Relaxed structures from a DFT study of a Ge dangling bond (backed by three Ge) near the interface of Al2O3 on Ge(001)

They can include metastable forms and reference structures, such as a clean host or a free molecule. Learned potentials proposed many of the starting structures, and made any amorphous part.

A reaction's end (Al52Ge96H4O90, charge +1, net moment 1 μB), relaxed in r2SCAN:
242
Lattice="11.3521 0 0 0 11.3521 0 0.9681 0.4424 29.8057" pbc="T T T"
O 8.526 8.743 0.087
Ge 5.018 10.563 0.409
Ge 2.068 1.95 0.517
Ge 4.403 4.224 0.474
Ge 7.484 1.417 0.675
Ge 10.595 4.871 0.716
Ge 1.078 6.534 0.803
Ge 7.465 7.437 0.822
Ge 9.882 9.702 0.869
Ge 3.36 0.311 1.889
Ge 5.983 2.932 1.916
Ge 0.303 3.032 1.909
Ge 3.083 5.736 1.952
Ge 5.833 8.792 1.968
Ge 8.855 5.847 2.094
Ge 0.249 8.468 2.071
Ge 8.78 0.061 2.187
Ge 1.763 10.118 3.214
Ge 4.472 7.251 3.325
Ge 10.292 1.552 3.377
Ge 7.348 4.406 3.365
Ge 4.641 1.592 3.493
Ge 1.762 4.306 3.456
Ge 7.333 10 3.53
Ge 10.19 7.229 3.613
Ge 0.369 0.132 4.775
Ge 8.812 2.972 4.781
Ge 5.939 5.851 4.778
Ge 3.09 8.681 4.762
Ge 5.986 0.13 4.91
Ge 3.163 2.944 4.901
Ge 0.318 5.745 4.869
Ge 8.773 8.646 4.969
Ge 4.564 4.422 6.249
Ge 1.706 7.239 6.231
Ge 4.522 10.052 6.241
Ge 10.258 10.103 6.244
Ge 1.74 1.518 6.282
Ge 7.43 1.558 6.266
Ge 10.227 4.356 6.253
Ge 7.347 7.199 6.299
Ge 8.85 0.152 7.695
Ge 0.295 2.953 7.679
Ge 5.983 2.982 7.663
Ge 3.136 5.831 7.667
Ge 8.806 5.773 7.674
Ge 0.281 8.643 7.665
Ge 5.94 8.655 7.682
Ge 3.14 11.451 7.7
Ge 4.577 1.536 9.092
Ge 10.248 1.566 9.123
Ge 1.726 4.387 9.093
Ge 7.403 4.367 9.091
Ge 4.533 7.245 9.09
Ge 10.218 7.207 9.091
Ge 1.694 10.052 9.084
Ge 7.396 10.068 9.089
Ge 3.132 2.931 10.521
Ge 8.8 2.958 10.532
Ge 5.987 5.827 10.453
Ge 11.656 5.805 10.536
Ge 3.093 8.645 10.498
Ge 8.791 8.623 10.522
Ge 6.015 11.504 10.547
Ge 11.666 11.489 10.513
Ge 4.591 4.398 11.835
Ge 10.237 4.351 11.932
Ge 7.363 7.186 11.94
Ge 4.544 10.037 11.872
Ge 10.216 10.094 11.88
Ge 1.729 1.502 11.996
Ge 7.448 1.552 12.019
Ge 1.699 7.267 11.963
Ge 6.01 3.082 13.335
Ge 3.164 5.768 13.252
Ge 8.839 5.792 13.345
Ge 5.927 8.659 13.322
Ge 11.576 2.872 13.401
Ge 11.617 8.768 13.355
Ge 3.19 11.404 13.405
Ge 8.813 11.371 13.437
Ge 1.694 4.39 14.622
Ge 4.601 1.608 14.705
Ge 4.515 7.157 14.73
Ge 10.108 7.408 14.693
Ge 7.059 10.256 14.765
Ge 7.575 4.293 14.859
Ge 1.716 10.088 14.908
Ge 10.319 1.367 14.969
Ge 11.674 5.966 15.84
Ge 6.291 6.01 16
Ge 8.399 8.69 16.038
Ge 2.984 2.868 16.055
Ge 8.495 2.367 16.217
Ge 2.827 8.299 16.161
Ge 6.274 1.336 16.404
Ge 0.675 0.348 16.559
O 7.435 7.243 16.694
O 1.492 7.055 16.832
H 10.995 5.232 17.009
O 1.73 1.886 17.052
O 6.107 2.954 17.397
O 9.091 9.506 17.389
H 6.176 11.532 17.379
O 3.584 9.127 17.463
O 3.463 3.58 17.622
O 5.76 5.791 17.708
O 8.735 2.41 18.037
O 11.691 10.999 18.09
O 6.475 9.158 18.194
Al 5.146 4.193 18.398
Al 6.592 7.331 18.544
Al 1.822 3.153 18.582
Al 0.987 6.768 18.606
Al 4.785 9.174 18.69
O 1.656 5.097 18.849
Al 7.05 2.438 18.988
O 11.405 3.072 18.97
Al 8.34 9.371 18.998
O 1.277 8.337 19.193
O 10.742 6.22 19.336
O 5.774 1.332 19.354
O 8.126 7.577 19.398
Al 11.691 9.778 19.399
Al 9.89 2.236 19.557
O 5.051 7.663 19.56
O 6.595 3.998 19.654
O 4.331 4.754 19.839
O 10.054 9.167 19.84
O 4.456 10.392 19.925
Al 11.214 4.6 20.042
O 7.7 10.67 20.045
O 2.473 2.998 20.229
O 8.149 1.918 20.319
Al 9.777 7.438 20.335
Al 6.014 11.288 20.26
Al 2.687 4.92 20.371
O 10.275 0.692 20.55
O 9.8 3.747 20.708
O 1.359 10.695 20.695
Al 5.633 4.414 21.116
O 2.957 6.574 21.097
Al 3.095 10.468 21.092
O 1.056 4.971 21.317
Al 4.533 7.491 21.265
Al 8.563 11.651 21.346
Al 8.439 3.116 21.622
Al 11.623 0.433 21.661
O 5.663 6.114 21.676
O 11.17 7.39 21.721
O 8.779 6.963 21.817
Al 2.73 2.375 21.874
Al 1.399 6.63 21.944
O 3.452 0.639 22.024
O 3.514 8.983 22.002
O 6.267 11.495 22.028
O 4.575 3.289 22.053
O 6.241 8.504 22.101
O 0.968 1.888 22.325
O 7.261 4.195 22.317
Al 7.074 6.97 22.275
O 8.814 1.653 22.569
O 8.509 10.32 22.668
Al 4.901 0.579 23.087
Al 10.041 7.094 23.057
Al 6.761 9.857 23.114
O 11.268 10.876 23.156
O 2.582 3.243 23.492
O 1.716 6.724 23.607
Al 4.304 3.45 23.804
Al 3.844 9.046 23.762
O 7.394 6.426 23.944
O 5.103 10.354 23.888
Al 0.901 2.684 24.048
Al 9.756 10.233 23.974
Al 7.114 4.571 24.088
O 10.387 5.772 24.228
O 10 8.441 24.183
O 4.826 1.82 24.321
Al 8.864 1.819 24.286
O 10.291 2.882 24.425
O 4.442 7.577 24.374
O 5.312 4.759 24.517
O 7.373 2.75 24.567
O 2.58 9.998 24.64
Al 1.043 10.897 24.56
Al 12.133 5.913 24.728
O 7.144 9.105 24.834
O 1.317 1.219 25.05
O 9.02 11.553 24.997
O 0.878 4.226 25.182
Al 9.936 4.389 25.392
Al 4.908 6.325 25.431
Al 7.65 7.45 25.368
O 11.213 10.054 25.588
O 8.158 4.703 25.668
Al 10.723 8.24 25.945
Al 5.168 1.462 26.064
O 12.018 6.959 26.154
O 6.573 11.721 26.186
Al 7.301 3.234 26.327
Al 6.418 9.961 26.267
O 9.049 7.62 26.412
Al 3.244 10.126 26.363
O 3.721 0.559 26.46
O 6.344 6.87 26.467
O 2.769 3.073 26.654
O 3.778 5.86 26.713
Al 8.389 11.665 26.738
Al 2.121 1.421 26.75
O 5.65 2.978 26.824
O 8.505 2.137 26.921
Al 0.919 3.822 26.959
O 10.455 4.04 27.049
O 2.762 8.487 26.965
O 4.88 9.584 26.967
O 1.693 10.952 27.228
Al 2.152 6.811 27.269
O 7.911 9.946 27.327
Al 11.261 10.559 27.436
O 11.94 2.149 27.491
Al 3.483 4.323 27.6
O 9.98 11.73 27.583
O 10.712 8.893 27.663
Al 10.142 2.262 27.762
O 1.791 5.064 27.872
Al 8.98 8.651 27.938
Al 6.4 6.811 28.273
Al 3.893 8.601 28.431
O 6.251 5.174 28.873
O 8.007 7.444 28.9
H 5.547 10.527 28.857
O 2.615 1.344 28.996
O 2.56 7.308 28.973
Al 2.139 11.023 28.993
O 5.257 7.774 29.077
H 10.974 5.039 29.152
O 11.773 10.785 29.308
O 9.62 2.591 29.435
O 3.97 3.753 29.366
O 3.302 9.903 29.462
O 7.322 0.738 29.668

A reaction's end (Al52Ge96H4O90, charge +1, net moment 1 μB), relaxed in r2SCAN:
242
Lattice="11.3521 0 0 0 11.3521 0 0.9681 0.4424 29.8057" pbc="T T T"
O 8.536 8.715 0.08
Ge 5.018 10.569 0.428
Ge 2.059 1.953 0.505
Ge 4.392 4.214 0.486
Ge 7.476 1.415 0.689
Ge 10.587 4.871 0.732
Ge 1.071 6.531 0.813
Ge 7.455 7.429 0.842
Ge 9.885 9.697 0.873
Ge 3.346 0.314 1.89
Ge 5.971 2.921 1.926
Ge 0.291 3.022 1.909
Ge 3.072 5.727 1.958
Ge 5.826 8.792 1.98
Ge 8.842 5.839 2.108
Ge 0.239 8.459 2.081
Ge 8.768 0.05 2.188
Ge 1.751 10.113 3.224
Ge 4.462 7.245 3.335
Ge 10.28 1.542 3.384
Ge 7.334 4.398 3.379
Ge 4.624 1.583 3.507
Ge 1.749 4.292 3.464
Ge 7.325 9.992 3.546
Ge 10.179 7.219 3.628
Ge 0.353 0.124 4.781
Ge 8.796 2.958 4.785
Ge 5.925 5.842 4.787
Ge 3.076 8.67 4.766
Ge 5.967 0.116 4.917
Ge 3.148 2.933 4.91
Ge 0.305 5.73 4.876
Ge 8.758 8.634 4.978
Ge 1.69 7.23 6.24
Ge 1.721 1.507 6.297
Ge 7.407 1.551 6.273
Ge 10.209 4.341 6.267
Ge 4.547 4.414 6.26
Ge 7.332 7.188 6.314
Ge 4.502 10.036 6.259
Ge 10.239 10.094 6.255
Ge 8.82 0.138 7.694
Ge 0.272 2.933 7.694
Ge 5.966 2.975 7.668
Ge 3.118 5.818 7.671
Ge 8.79 5.761 7.682
Ge 0.26 8.629 7.665
Ge 5.921 8.637 7.697
Ge 3.117 11.436 7.712
Ge 4.56 1.526 9.097
Ge 10.214 1.539 9.133
Ge 1.708 4.376 9.104
Ge 7.385 4.359 9.107
Ge 4.519 7.214 9.111
Ge 10.198 7.199 9.103
Ge 1.662 10.034 9.097
Ge 7.371 10.059 9.103
Ge 3.114 2.914 10.518
Ge 8.772 2.936 10.536
Ge 5.97 5.798 10.487
Ge 11.634 5.791 10.538
Ge 3.075 8.625 10.492
Ge 8.762 8.605 10.52
Ge 11.616 11.453 10.526
Ge 5.987 11.496 10.553
Ge 4.579 4.349 11.874
Ge 10.207 4.337 11.934
Ge 4.489 10.045 11.874
Ge 10.14 10.082 11.92
Ge 1.679 1.499 11.971
Ge 7.406 1.553 12.036
Ge 7.319 7.213 11.966
Ge 1.684 7.252 11.968
Ge 3.167 5.755 13.249
Ge 8.753 5.728 13.327
Ge 5.892 8.705 13.328
Ge 11.607 8.763 13.345
Ge 11.565 2.865 13.393
Ge 5.961 3.003 13.419
Ge 3.123 11.408 13.382
Ge 8.75 11.39 13.463
Ge 1.781 4.292 14.616
Ge 10.265 7.172 14.614
Ge 4.53 7.142 14.725
Ge 4.618 1.421 14.801
Ge 7.562 4.228 14.903
H 7.979 9.056 14.934
Ge 1.699 10.067 14.903
Ge 6.903 10.391 14.878
Ge 10.334 1.361 14.968
Ge 11.782 5.81 15.865
Ge 6.29 5.975 16.015
Ge 3.031 2.776 16.074
Ge 2.821 8.268 16.119
Ge 8.758 8.316 16.145
Ge 8.505 2.305 16.231
Ge 0.676 0.331 16.555
O 7.44 7.224 16.735
Ge 6.23 1.258 16.751
O 1.485 7.024 16.838
H 11.028 5.143 17.026
O 1.735 1.863 17.091
O 9.094 9.49 17.341
O 6.121 3.092 17.39
O 3.557 9.122 17.426
O 3.471 3.555 17.643
O 5.743 5.843 17.742
O 8.832 2.544 18.04
O 11.676 10.975 18.085
O 6.453 9.214 18.234
Al 5.115 4.252 18.402
O 6.228 1.009 18.641
Al 1.831 3.144 18.588
Al 1.01 6.767 18.608
Al 6.582 7.383 18.553
Al 4.738 9.183 18.654
Al 7.186 2.554 18.882
O 1.662 5.094 18.861
O 11.429 3.066 19.017
Al 8.424 9.356 18.991
O 1.327 8.328 19.207
O 10.758 6.221 19.337
O 8.142 7.583 19.381
Al 11.738 9.769 19.393
Al 9.911 2.239 19.587
O 5.029 7.705 19.569
O 6.517 3.927 19.702
O 10.105 9.13 19.811
O 4.459 10.507 19.812
O 4.314 4.792 19.857
Al 11.215 4.599 20.049
O 7.802 10.623 20.042
Al 6.128 11.216 19.985
O 2.492 3.001 20.24
O 8.113 1.954 20.288
Al 9.801 7.422 20.344
Al 2.67 4.923 20.386
O 10.235 0.72 20.582
O 9.78 3.769 20.711
O 1.371 10.719 20.684
Al 3.126 10.526 21.046
Al 5.595 4.423 21.147
O 2.94 6.582 21.113
O 1.048 4.969 21.332
Al 4.508 7.492 21.258
Al 8.398 0.358 21.392
O 6.294 0.503 21.642
Al 8.406 3.148 21.611
Al 11.6 0.44 21.652
O 5.639 6.125 21.675
O 11.169 7.396 21.743
O 8.79 6.931 21.805
Al 2.704 2.378 21.89
O 3.568 9.033 21.94
O 3.478 0.679 21.973
Al 1.391 6.625 21.966
O 4.565 3.284 22.064
O 6.312 8.477 22.111
O 0.959 1.887 22.334
O 7.241 4.235 22.321
Al 7.087 6.917 22.267
O 8.762 1.701 22.576
O 8.423 10.377 22.74
Al 5.041 0.705 22.882
Al 10.028 7.099 23.071
O 11.27 10.876 23.148
Al 6.831 9.686 23.254
O 2.576 3.244 23.506
O 1.734 6.708 23.621
Al 3.923 9.148 23.7
O 5.238 10.449 23.662
Al 4.297 3.45 23.824
O 7.41 6.425 23.95
Al 9.77 10.263 23.991
Al 0.893 2.689 24.065
Al 7.102 4.58 24.107
O 10.384 5.788 24.24
O 9.961 8.461 24.183
O 4.882 1.815 24.257
Al 8.863 1.842 24.296
O 10.289 2.898 24.422
O 4.486 7.671 24.354
O 5.292 4.793 24.502
Al 1.071 10.91 24.547
O 7.38 2.78 24.58
O 2.647 10.048 24.604
Al 12.133 5.919 24.741
O 7.128 9.047 24.929
O 9.043 11.578 25.009
O 1.315 1.228 25.058
O 0.865 4.233 25.189
Al 9.94 4.399 25.403
Al 4.883 6.376 25.413
Al 7.667 7.381 25.425
O 11.238 10.055 25.568
O 8.155 4.73 25.687
Al 5.196 1.443 26.009
Al 10.722 8.253 25.952
O 12.011 6.973 26.153
O 6.596 11.698 26.182
Al 7.305 3.25 26.349
O 3.736 0.572 26.426
O 9.067 7.608 26.445
Al 6.452 9.947 26.363
Al 3.252 10.137 26.36
O 6.328 6.843 26.481
O 2.767 3.096 26.646
O 3.748 5.883 26.681
Al 2.142 1.435 26.769
O 5.649 2.963 26.785
Al 8.407 11.677 26.752
O 8.511 2.147 26.923
Al 0.918 3.83 26.968
O 2.756 8.502 26.957
O 4.88 9.588 26.962
O 10.453 4.046 27.056
O 1.709 10.962 27.223
Al 2.138 6.83 27.272
O 7.949 9.955 27.369
Al 11.28 10.574 27.437
O 11.947 2.161 27.5
Al 3.471 4.349 27.599
O 9.999 11.745 27.578
O 10.728 8.912 27.656
Al 10.149 2.272 27.78
O 1.782 5.082 27.869
Al 9.008 8.646 27.987
Al 6.391 6.798 28.292
Al 3.872 8.6 28.442
O 6.233 5.159 28.872
O 7.996 7.436 28.911
H 5.543 10.523 28.882
O 2.631 1.348 28.964
O 2.539 7.323 28.973
Al 2.142 11.03 28.998
O 5.243 7.773 29.065
H 10.97 5.051 29.164
O 11.777 10.789 29.308
O 9.611 2.59 29.442
O 3.956 3.764 29.355
O 3.301 9.909 29.463
O 7.319 0.739 29.662

A reaction's end (Al52Ge96H4O90, charge +1, net moment 1 μB), relaxed in r2SCAN:
242
Lattice="11.3521 0 0 0 11.3521 0 0.9681 0.4424 29.8057" pbc="T T T"
O 8.531 8.716 0.08
Ge 5.005 10.575 0.419
Ge 2.048 1.951 0.513
Ge 4.387 4.218 0.5
Ge 7.463 1.419 0.687
Ge 10.572 4.878 0.732
Ge 1.061 6.533 0.821
Ge 7.447 7.431 0.843
Ge 9.876 9.697 0.882
Ge 3.333 0.313 1.892
Ge 5.959 2.92 1.934
Ge 0.271 3.023 1.906
Ge 3.058 5.726 1.969
Ge 5.808 8.794 1.969
Ge 8.826 5.841 2.111
Ge 0.223 8.458 2.092
Ge 8.753 0.052 2.187
Ge 1.729 10.12 3.227
Ge 4.442 7.253 3.335
Ge 10.256 1.549 3.386
Ge 7.313 4.406 3.381
Ge 4.603 1.586 3.51
Ge 1.726 4.292 3.466
Ge 7.303 9.994 3.539
Ge 10.155 7.222 3.634
Ge 0.328 0.129 4.783
Ge 8.77 2.966 4.787
Ge 5.9 5.849 4.788
Ge 3.052 8.676 4.767
Ge 5.943 0.114 4.914
Ge 3.124 2.934 4.913
Ge 0.279 5.731 4.877
Ge 8.731 8.639 4.98
Ge 1.659 7.237 6.235
Ge 1.693 1.512 6.299
Ge 7.375 1.556 6.266
Ge 10.179 4.35 6.269
Ge 4.521 4.419 6.259
Ge 7.299 7.197 6.319
Ge 4.475 10.04 6.258
Ge 10.209 10.103 6.256
Ge 8.787 0.153 7.689
Ge 11.591 2.939 7.692
Ge 5.933 2.975 7.669
Ge 3.083 5.824 7.662
Ge 8.754 5.768 7.684
Ge 5.88 8.64 7.706
Ge 11.58 8.634 7.666
Ge 3.089 11.44 7.711
Ge 4.518 1.534 9.105
Ge 10.175 1.555 9.132
Ge 1.668 4.392 9.094
Ge 7.35 4.358 9.106
Ge 4.467 7.214 9.115
Ge 10.154 7.213 9.104
Ge 1.633 10.04 9.094
Ge 7.326 10.084 9.092
Ge 3.056 2.923 10.518
Ge 8.746 2.955 10.548
Ge 5.914 5.779 10.481
Ge 11.589 5.797 10.533
Ge 3.025 8.623 10.505
Ge 8.713 8.64 10.507
Ge 11.581 11.465 10.512
Ge 5.948 0.159 10.567
Ge 4.518 4.336 11.889
Ge 7.277 7.204 11.917
Ge 4.459 10.03 11.87
Ge 10.114 10.099 11.903
Ge 1.622 1.51 11.975
Ge 7.384 1.57 12.047
Ge 10.195 4.341 11.955
Ge 1.616 7.254 11.977
Ge 3.079 5.737 13.253
Ge 8.759 5.815 13.284
Ge 5.842 8.647 13.314
Ge 3.069 11.409 13.348
Ge 5.953 3.035 13.449
Ge 11.5 8.744 13.359
Ge 11.492 2.84 13.454
Ge 8.776 11.434 13.467
Ge 4.575 1.403 14.746
Ge 1.682 4.326 14.657
Ge 4.38 7.176 14.716
Ge 10.021 7.348 14.726
Ge 6.98 10.295 14.716
Ge 7.529 4.391 14.862
Ge 1.557 10.152 14.85
Ge 10.096 1.505 15.102
Ge 11.602 5.888 15.844
Ge 6.192 6.122 15.991
Ge 8.343 8.763 15.998
Ge 3.038 2.783 16.064
Ge 2.651 8.328 16.058
H 5.043 0.696 16.347
Ge 8.002 2.424 16.405
Ge 0.574 0.406 16.584
O 1.374 7.069 16.812
O 7.122 7.544 16.782
H 10.95 5.174 17.041
O 1.738 1.892 17.11
Ge 6.426 11.531 17.142
O 6.432 3.113 17.367
O 3.418 9.094 17.402
O 8.948 9.649 17.376
O 3.605 3.478 17.631
O 5.824 5.777 17.752
O 8.835 2.447 18.101
O 6.121 9.981 18.148
O 11.788 10.901 18.084
Al 5.243 4.163 18.364
Al 1.876 3.129 18.587
Al 1.047 6.725 18.584
Al 6.625 7.222 18.566
Al 4.568 9.291 18.616
O 1.748 5.075 18.8
O 6.141 1.045 18.852
Al 7.201 2.464 18.953
O 11.468 3.051 19.055
Al 8.674 9.395 19.073
O 8.137 7.682 19.342
O 1.415 8.249 19.274
O 10.803 6.18 19.356
Al 11.885 9.736 19.409
O 5.196 7.874 19.474
Al 9.926 2.217 19.602
O 6.573 3.883 19.721
O 4.395 4.777 19.791
O 10.255 9.084 19.827
O 4.341 10.483 19.903
Al 6.107 11.061 19.995
Al 11.256 4.558 20.088
O 7.844 10.565 20.068
O 2.546 3.001 20.236
Al 2.762 4.928 20.331
O 8.126 1.915 20.374
Al 9.934 7.393 20.382
O 10.255 0.696 20.584
O 1.38 10.699 20.742
O 9.82 3.743 20.758
Al 5.638 4.421 21.122
O 3.07 6.592 21.079
Al 4.626 7.56 21.23
Al 3.106 10.524 21.158
O 1.147 4.992 21.291
Al 8.378 0.337 21.43
O 5.756 6.155 21.534
O 6.313 0.323 21.708
Al 11.599 0.446 21.676
Al 8.448 3.117 21.664
O 8.852 6.965 21.787
O 11.247 7.371 21.761
Al 2.726 2.394 21.898
Al 1.507 6.636 21.942
O 3.483 0.689 22.042
O 3.579 9.009 21.994
O 4.587 3.328 22.064
O 6.302 8.474 22.1
O 0.974 1.899 22.338
O 7.282 4.236 22.33
Al 7.149 6.931 22.252
O 8.791 1.66 22.627
O 8.452 10.336 22.754
Al 5.05 0.656 22.929
Al 10.087 7.096 23.08
Al 6.825 9.707 23.243
O 11.285 10.882 23.175
O 2.607 3.236 23.524
O 1.808 6.677 23.609
O 5.224 10.414 23.734
Al 4.331 3.448 23.824
Al 3.921 9.105 23.753
O 7.451 6.432 23.93
Al 9.786 10.252 24.01
Al 0.922 2.683 24.081
Al 7.137 4.582 24.107
O 10.431 5.777 24.228
O 10.011 8.452 24.187
O 4.919 1.813 24.263
Al 8.889 1.832 24.345
O 10.316 2.893 24.436
O 4.516 7.637 24.378
O 5.328 4.792 24.505
O 7.403 2.785 24.583
O 2.645 10.03 24.629
Al 1.081 10.909 24.576
Al 0.831 5.911 24.731
O 7.147 9.04 24.916
O 9.058 11.557 25.032
O 1.335 1.226 25.079
O 0.892 4.229 25.199
Al 9.973 4.402 25.405
Al 4.907 6.351 25.439
Al 7.687 7.38 25.42
O 11.247 10.053 25.592
O 8.186 4.737 25.682
Al 5.217 1.442 26.023
Al 10.748 8.246 25.962
O 12.043 6.972 26.138
O 6.613 11.692 26.191
Al 7.33 3.255 26.347
O 3.752 0.574 26.438
O 9.089 7.605 26.439
Al 6.464 9.938 26.352
Al 3.266 10.14 26.38
O 6.357 6.828 26.483
O 2.779 3.096 26.674
O 3.766 5.876 26.704
Al 2.159 1.434 26.801
O 5.68 2.959 26.793
Al 8.419 11.662 26.768
O 8.544 2.141 26.89
Al 0.931 3.829 26.98
O 2.771 8.5 26.97
O 4.895 9.583 26.962
O 10.47 4.05 27.063
O 1.721 10.958 27.238
Al 2.151 6.83 27.283
O 7.959 9.938 27.367
O 11.954 2.159 27.513
Al 11.289 10.566 27.459
Al 3.472 4.353 27.627
O 10.005 11.735 27.606
O 10.746 8.896 27.67
Al 10.159 2.27 27.786
O 1.785 5.088 27.881
Al 9.022 8.634 27.989
Al 6.405 6.789 28.296
Al 3.884 8.594 28.454
O 6.227 5.154 28.881
O 8.01 7.422 28.909
H 5.538 10.54 28.866
O 2.638 1.342 28.965
O 2.55 7.321 28.985
Al 2.151 11.022 29.015
O 5.261 7.771 29.067
H 10.958 5.065 29.161
O 11.787 10.781 29.322
O 9.589 2.602 29.434
O 3.952 3.762 29.37
O 3.316 9.905 29.472
O 7.308 0.747 29.653
